Relaxed structures: NbRhNi8Al2

In NbRhNi8Al2, one Rh atom in 4 was replaced by Fe or Pt. All runs used one cell of 48 atoms, in which the atoms and the lattice relaxed.

NbRhNi8Al2 (P4/mmm), relaxed in r2SCAN:
{"group": "P4/mmm", "cell": {"a": 3.64, "c": 10.518}, "sites": [["Al", "2g", 0, 0, 0.3419], ["Nb", "1a", 0, 0, 0], ["Ni", "2e", 0, 0.5, 0.5], ["Ni", "2h", 0.5, 0.5, 0.3403], ["Ni", "4i", 0, 0.5, 0.1794], ["Rh", "1c", 0.5, 0.5, 0]]}

NbRhNi8Al2 (P4/mmm), relaxed in PBEsol:
{"group": "P4/mmm", "cell": {"a": 3.627, "c": 10.513}, "sites": [["Al", "2g", 0, 0, 0.3413], ["Nb", "1a", 0, 0, 0], ["Ni", "2e", 0, 0.5, 0.5], ["Ni", "2h", 0.5, 0.5, 0.3397], ["Ni", "4i", 0, 0.5, 0.1782], ["Rh", "1c", 0.5, 0.5, 0]]}

NbRhNi8Al2 (P4/mmm), relaxed in r2SCAN+rVV10:
{"group": "P4/mmm", "cell": {"a": 3.629, "c": 10.492}, "sites": [["Al", "2g", 0, 0, 0.3418], ["Nb", "1a", 0, 0, 0], ["Ni", "2e", 0, 0.5, 0.5], ["Ni", "2h", 0.5, 0.5, 0.3403], ["Ni", "4i", 0, 0.5, 0.1794], ["Rh", "1c", 0.5, 0.5, 0]]}

Fe substituting for Rh in NbRhNi8Al2 (P4/mmm), 1 in 4, spin-polarized, relaxed in r2SCAN:
{"group": "I4/mmm", "cell": {"a": 7.23, "c": 21.267}, "sites": [["Al", "16m", 0.2498, 0.2498, 0.1705], ["Fe", "2a", 0, 0, 0], ["Nb", "8h", 0.2479, 0.2479, 0], ["Ni", "4e", 0, 0, 0.1701], ["Ni", "4e", 0, 0, 0.3299], ["Ni", "8g", 0, 0.5, 0.17], ["Ni", "16n", 0, 0.2472, 0.0885], ["Ni", "16n", 0, 0.2499, 0.2501], ["Ni", "16n", 0, 0.2509, 0.4104], ["Rh", "2b", 0, 0, 0.5], ["Rh", "4c", 0, 0.5, 0]]}

Fe substituting for Rh in NbRhNi8Al2 (P4/mmm), 1 in 4, spin-polarized, relaxed in PBEsol:
{"group": "I4/mmm", "cell": {"a": 7.212, "c": 21.141}, "sites": [["Al", "16m", 0.2499, 0.2499, 0.3296], ["Fe", "2b", 0, 0, 0.5], ["Nb", "8h", 0.2453, 0.2453, 0.5], ["Ni", "4e", 0, 0, 0.1695], ["Ni", "4e", 0, 0, 0.33], ["Ni", "8g", 0, 0.5, 0.1693], ["Ni", "16n", 0, 0.2468, 0.4119], ["Ni", "16n", 0, 0.2502, 0.2499], ["Ni", "16n", 0, 0.2506, 0.0888], ["Rh", "2a", 0, 0, 0], ["Rh", "4c", 0, 0.5, 0]]}

Fe substituting for Rh in NbRhNi8Al2 (P4/mmm), 1 in 4, spin-polarized, relaxed in r2SCAN+rVV10:
{"group": "I4/mmm", "cell": {"a": 7.21, "c": 21.202}, "sites": [["Al", "16m", 0.2498, 0.2498, 0.3295], ["Fe", "2b", 0, 0, 0.5], ["Nb", "8h", 0.2477, 0.2477, 0.5], ["Ni", "4e", 0, 0, 0.1701], ["Ni", "4e", 0, 0, 0.3299], ["Ni", "8g", 0, 0.5, 0.1699], ["Ni", "16n", 0, 0.2472, 0.4115], ["Ni", "16n", 0, 0.2499, 0.2499], ["Ni", "16n", 0, 0.2509, 0.0896], ["Rh", "2a", 0, 0, 0], ["Rh", "4c", 0, 0.5, 0]]}

Pt substituting for Rh in NbRhNi8Al2 (P4/mmm), 1 in 4, relaxed in r2SCAN:
{"group": "I4/mmm", "cell": {"a": 7.305, "c": 20.967}, "sites": [["Al", "16m", 0.2497, 0.2497, 0.3289], ["Nb", "8h", 0.2465, 0.2465, 0], ["Ni", "4e", 0, 0, 0.1704], ["Ni", "4e", 0, 0, 0.3295], ["Ni", "8g", 0, 0.5, 0.1702], ["Ni", "16n", 0, 0.2501, 0.0899], ["Ni", "16n", 0, 0.2501, 0.2499], ["Ni", "16n", 0, 0.2506, 0.4103], ["Pt", "2b", 0, 0, 0.5], ["Rh", "2a", 0, 0, 0], ["Rh", "4c", 0, 0.5, 0]]}

Pt substituting for Rh in NbRhNi8Al2 (P4/mmm), 1 in 4, relaxed in PBEsol:
{"group": "I4/mmm", "cell": {"a": 7.278, "c": 20.969}, "sites": [["Al", "16m", 0.2497, 0.2497, 0.1708], ["Nb", "8h", 0.2466, 0.2466, 0.5], ["Ni", "4e", 0, 0, 0.1701], ["Ni", "4e", 0, 0, 0.3299], ["Ni", "8g", 0, 0.5, 0.17], ["Ni", "16n", 0, 0.2501, 0.4107], ["Ni", "16n", 0, 0.2501, 0.25], ["Ni", "16n", 0, 0.2506, 0.0891], ["Pt", "2a", 0, 0, 0], ["Rh", "2b", 0, 0, 0.5], ["Rh", "4c", 0, 0.5, 0]]}

Pt substituting for Rh in NbRhNi8Al2 (P4/mmm), 1 in 4, relaxed in r2SCAN+rVV10:
{"group": "I4/mmm", "cell": {"a": 7.284, "c": 20.914}, "sites": [["Al", "16m", 0.2497, 0.2497, 0.329], ["Nb", "8h", 0.2465, 0.2465, 0], ["Ni", "4e", 0, 0, 0.1704], ["Ni", "4e", 0, 0, 0.3296], ["Ni", "8g", 0, 0.5, 0.1702], ["Ni", "16n", 0, 0.2501, 0.0899], ["Ni", "16n", 0, 0.2501, 0.2499], ["Ni", "16n", 0, 0.2506, 0.4103], ["Pt", "2b", 0, 0, 0.5], ["Rh", "2a", 0, 0, 0], ["Rh", "4c", 0, 0.5, 0]]}
